Relaxed structures: Pm-3m FeNi3(110) on Ia-3 Lu2O3(110)

4 cells of FeNi3(110) on 1 of Lu2O3(110), with [1-1-2] along [1-1-1]; the film is strained by +3.3% and +3.3% in the plane and −3.6% along its normal. The learned potential PET-MAD placed the film on the substrate, for up to three pairs of terminations. DFT then relaxed up to 6 Å on each side of the interface, with the rest of the substrate held and the rest of the film rigid, and the same atoms of each slab alone.

The strained slab of Pm-3m FeNi3(110) alone (20 Fe and 60 Ni atoms), relaxed in r2SCAN+rVV10:
80
Lattice="8.8676 0 0 -2.9559 8.3605 0 0 0 24" pbc="T T F"
Fe 4.858 0.636 6.628
Fe 1.902 2.726 6.628
Fe -1.054 4.816 6.628
Fe 4.858 6.906 6.628
Ni 0.424 0.636 6.667
Ni 6.335 2.726 6.667
Ni 3.38 4.816 6.667
Ni 0.424 6.906 6.667
Ni 2.648 0.646 7.674
Ni 7.069 0.627 7.674
Ni -0.308 2.736 7.674
Ni 4.113 2.718 7.674
Ni 1.157 4.808 7.674
Ni 5.604 4.826 7.674
Ni -1.799 6.898 7.674
Ni 2.648 6.916 7.674
Fe 0.425 0.639 8.945
Ni 4.858 0.641 8.949
Ni 1.902 2.731 8.949
Fe 6.337 2.729 8.945
Ni -1.054 4.821 8.949
Fe 3.381 4.819 8.945
Fe 0.425 6.91 8.945
Ni 4.858 6.911 8.949
Ni 2.642 0.641 10.161
Ni 7.074 0.639 10.161
Ni -0.314 2.732 10.161
Ni 4.118 2.729 10.161
Ni 1.162 4.819 10.161
Ni 5.598 4.822 10.161
Ni -1.794 6.909 10.161
Ni 2.642 6.912 10.161
Ni 0.424 0.64 11.375
Fe 4.858 0.639 11.377
Fe 1.902 2.729 11.377
Ni 6.336 2.73 11.375
Fe -1.053 4.819 11.377
Ni 3.38 4.82 11.375
Ni 0.424 6.91 11.375
Fe 4.858 6.91 11.377
Ni 2.641 0.639 12.597
Ni 7.075 0.639 12.597
Ni -0.315 2.73 12.597
Ni 4.119 2.73 12.597
Ni 1.163 4.82 12.597
Ni 5.597 4.82 12.597
Ni -1.793 6.91 12.597
Ni 2.641 6.91 12.597
Fe 0.424 0.639 13.791
Ni 4.858 0.639 13.791
Ni 1.902 2.73 13.791
Fe 6.336 2.73 13.791
Ni -1.054 4.82 13.791
Fe 3.38 4.82 13.791
Fe 0.424 6.91 13.791
Ni 4.858 6.91 13.791
Ni 2.641 0.639 14.985
Ni 7.075 0.639 14.985
Ni -0.315 2.73 14.985
Ni 4.119 2.73 14.985
Ni 1.163 4.82 14.985
Ni 5.597 4.82 14.985
Ni -1.793 6.91 14.985
Ni 2.641 6.91 14.985
Ni 0.424 0.639 16.179
Fe 4.858 0.639 16.179
Fe 1.902 2.73 16.179
Ni 6.336 2.73 16.179
Fe -1.054 4.82 16.179
Ni 3.38 4.82 16.179
Ni 0.424 6.91 16.179
Fe 4.858 6.91 16.179
Ni 2.641 0.639 17.373
Ni 7.075 0.639 17.373
Ni -0.315 2.73 17.373
Ni 4.119 2.73 17.373
Ni 1.163 4.82 17.373
Ni 5.597 4.82 17.373
Ni -1.793 6.91 17.373
Ni 2.641 6.91 17.373

The interface (20 Fe, 40 Lu, 60 Ni and 60 O atoms), relaxed in r2SCAN+rVV10:
180
Lattice="8.8676 0 0 -2.9559 8.3605 0 0 0 43.2" pbc="T T F"
O 4.967 0.748 7.012
O 5.231 7.742 7.013
Lu 1.667 4.94 7.085
O 3.803 4.956 7.09
O -0.438 5.33 7.18
Lu 4.214 2.812 7.277
Lu -1.708 7.018 7.297
O 1.951 2.932 7.354
O 6.278 3.157 7.404
Lu 7.052 1.133 7.457
Lu 4.241 6.384 8.591
O -0.742 8.266 8.622
Lu -1.437 4.136 8.842
O 1.949 6.173 8.752
O -0.464 2.188 8.907
Lu 1.444 8.334 8.925
O 6.373 6.112 9.02
Lu 1.635 1.945 9.223
O 6.568 0.085 9.282
O 3.904 2.103 9.267
O 6.369 3.146 10.632
O 3.954 5.439 10.605
Lu -1.287 7.152 10.584
O -0.446 5.077 10.726
Lu 7.564 1.327 10.796
Lu 1.678 5.506 10.817
O 1.973 3.367 10.885
O 0.82 0.745 10.982
Lu 4.249 3.291 11.033
O 0.807 7.6 10.968
O 3.788 8.356 12.306
Lu 7.194 4.319 12.386
O -2.252 6.504 12.391
O 3.659 1.77 12.541
Lu 1.478 2.09 12.626
Lu 4.434 6.27 12.626
O -0.704 2.41 12.711
O 5.079 4.185 12.946
O 2.252 6.037 12.861
Lu 1.674 8.222 12.866
Lu 7.586 0.906 14.196
O 2.123 3.41 14.273
O -0.832 4.946 14.28
O 0.971 0.819 14.357
Lu 4.238 2.858 14.436
Lu -1.674 7.038 14.436
O 0.449 7.459 14.515
O 5.463 1.048 14.6
O 4.941 7.134 14.592
Lu 1.282 5.364 14.677
O 5.208 4.094 15.927
O 7.896 2.046 16.012
Lu 1.282 2.229 16.006
Lu 4.434 0 16.247
Lu -1.478 4.18 16.247
O 2.507 6.411 16.162
O 3.405 1.95 16.331
Lu 4.63 6.132 16.487
O -1.985 6.315 16.482
O 0.703 4.267 16.566
Lu 4.63 2.997 17.817
O 0.971 1.226 17.901
O 0.449 7.312 17.893
O 5.463 0.901 17.978
Lu 7.586 1.322 18.057
Lu 1.674 5.503 18.057
O 4.941 7.541 18.136
O 6.744 3.414 18.213
O 3.788 4.951 18.221
Lu -1.674 7.454 18.297
Lu 4.222 0.14 19.623
O 3.644 2.317 19.603
O 0.823 4.196 19.554
Lu 1.471 2.101 19.848
O 6.622 5.959 19.805
Lu 4.438 6.274 19.871
O 2.254 6.6 19.952
O 8.164 1.859 20.088
Lu -1.273 4.051 20.096
O 2.109 0.007 20.212
O 5.038 0.776 21.514
Lu 1.682 5.123 21.476
Lu 4.235 2.884 21.632
O 3.916 5.013 21.585
O 5.079 7.557 21.553
O 6.366 3.276 21.75
Lu -1.671 7.047 21.747
O 1.986 2.984 21.78
Lu 7.175 1.169 21.902
O -0.455 5.216 21.877
O -0.746 8.329 23.23
O -0.46 2.214 23.312
O 2.03 6.277 23.269
Lu 4.216 6.402 23.254
Lu 7.407 4.125 23.419
O 6.325 5.999 23.541
Lu 1.431 8.339 23.46
Lu 1.623 1.953 23.591
O 3.874 2.175 23.594
O 6.577 0.082 23.658
Ni -0.506 2.378 25.425
Fe 3.991 2.412 25.441
Ni 2.304 6.409 25.45
Fe -2.099 6.533 25.372
Ni 2.353 0.132 25.513
Fe 6.839 0.298 25.482
Fe 0.936 4.432 25.567
Ni 5.351 4.463 25.578
Ni 4.619 0.256 26.529
Ni 1.721 2.33 26.515
Ni -1.288 4.455 26.517
Ni 4.585 6.556 26.532
Ni 0.157 0.244 26.554
Ni 6.12 2.354 26.565
Ni 3.151 4.404 26.564
Ni 0.135 6.484 26.566
Fe 2.405 0.253 27.798
Ni 6.829 0.266 27.831
Fe -0.534 2.346 27.759
Ni 3.891 2.332 27.815
Ni 0.938 4.431 27.849
Ni -2.053 6.525 27.78
Fe 2.394 6.536 27.762
Fe 5.356 4.435 27.852
Ni 0.186 0.254 29.02
Ni 4.621 0.257 29.023
Ni 1.673 2.341 29.021
Ni 6.104 2.345 29.031
Ni -1.292 4.441 29.019
Ni 3.144 4.433 29.031
Ni 0.176 6.526 29.024
Ni 4.617 6.533 29.021
Ni 2.406 0.26 30.24
Fe 6.84 0.258 30.243
Fe 3.886 2.348 30.236
Ni -0.547 2.35 30.231
Fe 0.925 4.437 30.245
Ni 5.362 4.441 30.249
Fe -2.031 6.533 30.225
Ni 2.405 6.532 30.233
Ni 0.19 0.261 31.46
Ni 4.624 0.261 31.46
Ni 1.668 2.351 31.46
Ni 6.102 2.351 31.46
Ni -1.288 4.442 31.46
Ni 3.146 4.442 31.46
Ni 0.19 6.532 31.46
Ni 4.624 6.532 31.46
Fe 2.407 0.261 32.654
Ni 6.841 0.261 32.654
Fe -0.549 2.351 32.654
Ni 3.885 2.351 32.654
Ni 0.929 4.442 32.654
Fe 5.363 4.442 32.654
Ni -2.027 6.532 32.654
Fe 2.407 6.532 32.654
Ni 0.19 0.261 33.849
Ni 4.624 0.261 33.849
Ni 1.668 2.351 33.849
Ni 6.102 2.351 33.849
Ni -1.288 4.442 33.849
Ni 3.146 4.442 33.849
Ni 0.19 6.532 33.849
Ni 4.624 6.532 33.849
Ni 2.407 0.261 35.043
Fe 6.841 0.261 35.043
Ni -0.549 2.351 35.043
Fe 3.885 2.351 35.043
Fe 0.929 4.442 35.043
Ni 5.363 4.442 35.043
Fe -2.027 6.532 35.043
Ni 2.407 6.532 35.043
Ni 0.19 0.261 36.237
Ni 4.624 0.261 36.237
Ni 1.668 2.351 36.237
Ni 6.102 2.351 36.237
Ni -1.288 4.442 36.237
Ni 3.146 4.442 36.237
Ni 0.19 6.532 36.237
Ni 4.624 6.532 36.237

The interface (20 Fe, 40 Lu, 60 Ni and 60 O atoms), relaxed in r2SCAN+rVV10:
180
Lattice="8.8676 0 0 -2.9559 8.3605 0 0 0 43.2" pbc="T T F"
O 0.826 4.126 6.934
O 3.718 2.289 7.018
Lu 4.181 0.213 7.165
O 6.438 5.718 7.157
O 2.374 6.754 7.175
Lu 1.488 2.146 7.338
Lu 4.46 6.322 7.375
O 8.203 1.874 7.526
Lu -1.201 4.028 7.516
O 2.187 0.006 7.558
Lu 1.667 5.172 8.606
O 5.077 0.771 8.945
O 3.911 5.049 8.917
Lu -1.661 7.018 8.936
O 5.08 7.588 8.888
Lu 4.254 2.891 9.021
O 1.996 2.998 9.216
O 6.369 3.281 9.184
O -0.438 5.22 9.173
Lu 7.225 1.225 9.28
O -0.718 8.261 10.536
O 1.968 6.208 10.614
Lu 4.228 6.411 10.663
O -0.435 2.232 10.809
Lu -1.466 4.191 10.88
Lu 1.472 8.357 10.895
O 6.359 6.129 10.956
Lu 1.685 1.959 11.108
O 3.935 2.155 11.115
O 6.63 0.071 11.22
O 6.361 3.132 12.542
Lu -1.282 7.177 12.466
O -0.449 5.082 12.627
O 3.927 5.407 12.55
Lu 7.586 1.322 12.706
Lu 1.674 5.503 12.706
O 1.985 3.361 12.785
O 0.832 0.77 12.87
Lu 4.238 3.274 12.946
O 0.832 7.595 12.862
O 3.788 8.356 14.196
Lu 7.194 4.319 14.276
O -2.252 6.504 14.281
O 3.659 1.77 14.431
Lu 1.478 2.09 14.516
Lu 4.434 6.27 14.516
O -0.704 2.41 14.601
O 5.079 4.185 14.836
O 2.252 6.037 14.751
Lu 1.674 8.222 14.756
Lu 7.586 0.906 16.086
O 0.971 0.819 16.247
O 2.123 3.41 16.162
O -0.832 4.946 16.17
Lu 4.238 2.858 16.326
Lu -1.674 7.038 16.326
O 0.449 7.459 16.405
O 5.463 1.048 16.49
O 4.941 7.134 16.482
Lu 1.282 5.364 16.566
O 5.208 4.094 17.817
O 7.896 2.046 17.901
Lu 1.282 2.229 17.896
Lu 4.434 0 18.136
Lu -1.478 4.18 18.136
O 2.507 6.411 18.052
O 3.405 1.95 18.221
Lu 4.63 6.132 18.377
O -1.985 6.315 18.371
O 0.703 4.267 18.456
Lu 4.637 2.99 19.708
O 0.973 1.201 19.777
O 0.444 7.316 19.801
O 5.461 0.889 19.883
Lu 7.583 1.307 19.924
Lu 1.68 5.503 19.95
O 4.933 7.526 20.043
O 6.753 3.413 20.1
O 3.784 4.939 20.113
Lu -1.693 7.441 20.177
Lu 4.234 0.113 21.548
O 3.661 2.288 21.508
O 0.859 4.164 21.458
Lu 1.481 2.077 21.742
O 6.591 5.954 21.683
Lu 4.397 6.227 21.819
O 2.236 6.573 21.853
O 8.177 1.831 21.952
Lu -1.288 4.034 22.014
O -0.843 8.354 22.112
Lu 1.65 5.035 23.321
O 3.838 4.928 23.436
O 5.075 7.535 23.432
O 5.054 0.75 23.473
Lu 4.214 2.826 23.542
O 6.364 3.184 23.518
Lu -1.707 7.046 23.489
O -0.454 5.337 23.601
Lu 7.141 1.106 23.653
O 1.963 2.88 23.665
Ni 3.736 5.168 25.414
Ni 5.106 7.355 25.443
Ni 5.044 0.909 25.499
Ni 2.103 3.062 25.55
Ni 6.545 3.173 25.471
Ni -0.689 5.21 25.504
Ni 0.7 1.073 25.574
Ni 0.708 7.306 25.588
Fe 7.316 1.058 26.611
Fe 4.371 3.087 26.62
Fe 1.494 5.193 26.598
Ni 5.895 5.242 26.642
Fe -1.541 7.297 26.58
Ni 2.93 7.254 26.639
Ni 2.887 1.006 26.678
Ni -0.088 3.117 26.679
Ni 3.664 5.185 27.839
Ni 0.668 1.007 27.896
Ni 5.128 1.016 27.865
Ni 2.165 3.111 27.895
Ni 6.585 3.117 27.864
Ni -0.786 5.205 27.877
Ni 0.683 7.272 27.895
Ni 5.121 7.3 27.851
Fe 2.903 1.015 29.076
Ni 7.326 1.014 29.093
Fe -0.063 3.109 29.073
Ni 4.38 3.103 29.093
Ni 1.429 5.188 29.09
Fe 5.86 5.2 29.054
Ni -1.535 7.284 29.09
Fe 2.908 7.277 29.056
Ni 0.68 1.013 30.302
Ni 5.116 1.009 30.3
Ni 2.162 3.103 30.311
Ni 6.591 3.104 30.301
Ni -0.795 5.193 30.304
Ni 3.641 5.191 30.292
Ni 0.686 7.28 30.301
Ni 5.114 7.281 30.294
Ni 2.9 1.012 31.52
Fe 7.334 1.012 31.52
Ni -0.056 3.102 31.52
Fe 4.378 3.102 31.52
Fe 1.422 5.192 31.52
Ni 5.856 5.192 31.52
Fe -1.534 7.282 31.52
Ni 2.9 7.282 31.52
Ni 0.683 1.012 32.714
Ni 5.117 1.012 32.714
Ni 2.161 3.102 32.714
Ni 6.595 3.102 32.714
Ni -0.795 5.192 32.714
Ni 3.639 5.192 32.714
Ni 0.683 7.282 32.714
Ni 5.117 7.282 32.714
Fe 2.9 1.012 33.908
Ni 7.334 1.012 33.908
Fe -0.056 3.102 33.908
Ni 4.378 3.102 33.908
Ni 1.422 5.192 33.908
Fe 5.856 5.192 33.908
Ni -1.534 7.282 33.908
Fe 2.9 7.282 33.908
Ni 0.683 1.012 35.102
Ni 5.117 1.012 35.102
Ni 2.161 3.102 35.102
Ni 6.595 3.102 35.102
Ni -0.795 5.192 35.102
Ni 3.639 5.192 35.102
Ni 0.683 7.282 35.102
Ni 5.117 7.282 35.102
Ni 2.9 1.012 36.296
Fe 7.334 1.012 36.296
Ni -0.056 3.102 36.296
Fe 4.378 3.102 36.296
Fe 1.422 5.192 36.296
Ni 5.856 5.192 36.296
Fe -1.534 7.282 36.296
Ni 2.9 7.282 36.296

The strained slab of Pm-3m FeNi3(110) alone (20 Fe and 60 Ni atoms), relaxed in r2SCAN+rVV10:
80
Lattice="8.8676 0 0 -2.9559 8.3605 0 0 0 24" pbc="T T F"
Ni 0.669 0.992 6.638
Ni 5.121 1.018 6.638
Ni 2.165 3.108 6.638
Ni 6.581 3.082 6.638
Ni -0.79 5.198 6.638
Ni 3.625 5.172 6.638
Ni 0.669 7.262 6.638
Ni 5.121 7.288 6.638
Ni 2.895 1.005 7.735
Fe 7.329 1.005 7.696
Ni -0.061 3.095 7.735
Fe 4.373 3.095 7.696
Fe 1.417 5.185 7.696
Ni 5.851 5.185 7.735
Fe -1.539 7.275 7.696
Ni 2.895 7.275 7.735
Ni 0.679 1.006 8.971
Ni 5.112 1.004 8.971
Ni 2.156 3.094 8.971
Ni 6.591 3.096 8.971
Ni -0.8 5.184 8.971
Ni 3.635 5.186 8.971
Ni 0.679 7.276 8.971
Ni 5.112 7.274 8.971
Fe 2.895 1.005 10.166
Ni 7.329 1.005 10.176
Fe -0.061 3.095 10.166
Ni 4.373 3.095 10.176
Ni 1.417 5.185 10.176
Fe 5.851 5.185 10.166
Ni -1.538 7.275 10.176
Fe 2.895 7.275 10.166
Ni 0.68 1.007 11.382
Ni 5.11 1.002 11.382
Ni 2.155 3.092 11.382
Ni 6.592 3.098 11.382
Ni -0.801 5.183 11.382
Ni 3.636 5.188 11.382
Ni 0.68 7.278 11.382
Ni 5.11 7.273 11.382
Ni 2.895 1.005 12.597
Fe 7.329 1.005 12.597
Ni -0.06 3.095 12.597
Fe 4.373 3.095 12.597
Fe 1.418 5.185 12.597
Ni 5.851 5.185 12.597
Fe -1.538 7.275 12.597
Ni 2.896 7.275 12.597
Ni 0.679 1.005 13.791
Ni 5.112 1.005 13.791
Ni 2.157 3.095 13.791
Ni 6.59 3.095 13.791
Ni -0.799 5.185 13.791
Ni 3.634 5.185 13.791
Ni 0.679 7.275 13.791
Ni 5.112 7.275 13.791
Fe 2.895 1.005 14.985
Ni 7.329 1.005 14.985
Fe -0.06 3.095 14.985
Ni 4.373 3.095 14.985
Ni 1.418 5.185 14.985
Fe 5.851 5.185 14.985
Ni -1.538 7.275 14.985
Fe 2.896 7.275 14.985
Ni 0.679 1.005 16.179
Ni 5.112 1.005 16.179
Ni 2.157 3.095 16.179
Ni 6.59 3.095 16.179
Ni -0.799 5.185 16.179
Ni 3.634 5.185 16.179
Ni 0.679 7.275 16.179
Ni 5.112 7.275 16.179
Ni 2.895 1.005 17.373
Fe 7.329 1.005 17.373
Ni -0.06 3.095 17.373
Fe 4.373 3.095 17.373
Fe 1.418 5.185 17.373
Ni 5.851 5.185 17.373
Fe -1.538 7.275 17.373
Ni 2.896 7.275 17.373
